Relaxed structures from a DFT study of Ir (Fm-3m); in shear on (111) along [11-2]

They can include metastable forms, forms that only their symmetry keeps from distorting, and reference structures, such as a clean host or a free molecule. Many lattices were held, and may come from another functional.

The crystal (Ir), relaxed in r2SCAN with its shear strain held at 1.4% and its other strains free:
{"group": "C2/m", "cell": {"a": 4.687, "b": 2.721, "c": 2.735, "beta": 125.51}, "sites": [["Ir", "2a", 0, 0, 0]]}

The crystal (Ir), relaxed in r2SCAN with its shear strain held at 3.5% and its other strains free:
{"group": "C2/m", "cell": {"a": 4.661, "b": 2.724, "c": 2.763, "beta": 125.92}, "sites": [["Ir", "2a", 0, 0, 0]]}

The crystal (Ir), relaxed in r2SCAN with its shear strain held at 7% and its other strains free:
{"group": "C2/m", "cell": {"a": 4.628, "b": 2.729, "c": 2.812, "beta": 126.72}, "sites": [["Ir", "2a", 0, 0, 0]]}

The crystal (Ir), relaxed in r2SCAN with its shear strain held at 10.5% and its other strains free:
{"group": "C2/m", "cell": {"a": 4.608, "b": 2.73, "c": 2.866, "beta": 127.64}, "sites": [["Ir", "2a", 0, 0, 0]]}

The crystal (Ir), relaxed in r2SCAN with its shear strain held at 14% and its other strains free:
{"group": "C2/m", "cell": {"a": 4.605, "b": 2.724, "c": 2.927, "beta": 128.66}, "sites": [["Ir", "2a", 0, 0, 0]]}

The crystal (Ir), relaxed in r2SCAN with its shear strain held at 17.5% and its other strains free:
{"group": "C2/m", "cell": {"a": 4.617, "b": 2.712, "c": 2.993, "beta": 129.75}, "sites": [["Ir", "2a", 0, 0, 0]]}

The crystal (Ir), relaxed in r2SCAN with its shear strain held at 12.25% and its other strains free:
{"group": "C2/m", "cell": {"a": 4.605, "b": 2.728, "c": 2.896, "beta": 128.14}, "sites": [["Ir", "2a", 0, 0, 0]]}

The crystal (Ir), relaxed in r2SCAN with its shear strain held at 15.03% and its other strains free:
{"group": "C2/m", "cell": {"a": 4.608, "b": 2.721, "c": 2.946, "beta": 128.98}, "sites": [["Ir", "2a", 0, 0, 0]]}

The crystal (Ir), relaxed in PBEsol with its shear strain held at 1.4% and its other strains free:
{"group": "C2/m", "cell": {"a": 4.67, "b": 2.711, "c": 2.725, "beta": 125.51}, "sites": [["Ir", "2a", 0, 0, 0]]}

The crystal (Ir), relaxed in PBEsol with its shear strain held at 3.5% and its other strains free:
{"group": "C2/m", "cell": {"a": 4.644, "b": 2.715, "c": 2.753, "beta": 125.93}, "sites": [["Ir", "2a", 0, 0, 0]]}

The crystal (Ir), relaxed in PBEsol with its shear strain held at 7% and its other strains free:
{"group": "C2/m", "cell": {"a": 4.611, "b": 2.72, "c": 2.802, "beta": 126.73}, "sites": [["Ir", "2a", 0, 0, 0]]}

The crystal (Ir), relaxed in PBEsol with its shear strain held at 10.5% and its other strains free:
{"group": "C2/m", "cell": {"a": 4.59, "b": 2.722, "c": 2.855, "beta": 127.64}, "sites": [["Ir", "2a", 0, 0, 0]]}

The crystal (Ir), relaxed in PBEsol with its shear strain held at 14% and its other strains free:
{"group": "C2/m", "cell": {"a": 4.586, "b": 2.717, "c": 2.915, "beta": 128.65}, "sites": [["Ir", "2a", 0, 0, 0]]}

The crystal (Ir), relaxed in PBEsol with its shear strain held at 17.5% and its other strains free:
{"group": "C2/m", "cell": {"a": 4.596, "b": 2.706, "c": 2.98, "beta": 129.74}, "sites": [["Ir", "2a", 0, 0, 0]]}

The crystal (Ir), relaxed in PBEsol with its shear strain held at 21% and its other strains free:
{"group": "C2/m", "cell": {"a": 4.621, "b": 2.686, "c": 3.051, "beta": 130.85}, "sites": [["Ir", "2a", 0, 0, 0]]}

The crystal (Ir), relaxed in PBEsol with its shear strain held at 12.25% and its other strains free:
{"group": "C2/m", "cell": {"a": 4.587, "b": 2.72, "c": 2.885, "beta": 128.14}, "sites": [["Ir", "2a", 0, 0, 0]]}

The crystal (Ir), relaxed in PBEsol with its shear strain held at 15.29% and its other strains free:
{"group": "C2/m", "cell": {"a": 4.588, "b": 2.713, "c": 2.939, "beta": 129.05}, "sites": [["Ir", "2a", 0, 0, 0]]}

The crystal (Ir), relaxed in RPBE with its shear strain held at 1.4% and its other strains free:
{"group": "C2/m", "cell": {"a": 4.738, "b": 2.75, "c": 2.765, "beta": 125.51}, "sites": [["Ir", "2a", 0, 0, 0]]}

The crystal (Ir), relaxed in RPBE with its shear strain held at 3.5% and its other strains free:
{"group": "C2/m", "cell": {"a": 4.712, "b": 2.754, "c": 2.793, "beta": 125.92}, "sites": [["Ir", "2a", 0, 0, 0]]}

The crystal (Ir), relaxed in RPBE with its shear strain held at 7% and its other strains free:
{"group": "C2/m", "cell": {"a": 4.679, "b": 2.759, "c": 2.843, "beta": 126.72}, "sites": [["Ir", "2a", 0, 0, 0]]}

The crystal (Ir), relaxed in RPBE with its shear strain held at 10.5% and its other strains free:
{"group": "C2/m", "cell": {"a": 4.659, "b": 2.76, "c": 2.898, "beta": 127.64}, "sites": [["Ir", "2a", 0, 0, 0]]}

The crystal (Ir), relaxed in RPBE with its shear strain held at 14% and its other strains free:
{"group": "C2/m", "cell": {"a": 4.656, "b": 2.754, "c": 2.96, "beta": 128.65}, "sites": [["Ir", "2a", 0, 0, 0]]}

The crystal (Ir), relaxed in RPBE with its shear strain held at 17.5% and its other strains free:
{"group": "C2/m", "cell": {"a": 4.668, "b": 2.742, "c": 3.027, "beta": 129.74}, "sites": [["Ir", "2a", 0, 0, 0]]}

The crystal (Ir), relaxed in RPBE with its shear strain held at 12.25% and its other strains free:
{"group": "C2/m", "cell": {"a": 4.656, "b": 2.758, "c": 2.928, "beta": 128.14}, "sites": [["Ir", "2a", 0, 0, 0]]}

The crystal (Ir), relaxed in RPBE with its shear strain held at 15.03% and its other strains free:
{"group": "C2/m", "cell": {"a": 4.658, "b": 2.751, "c": 2.979, "beta": 128.97}, "sites": [["Ir", "2a", 0, 0, 0]]}
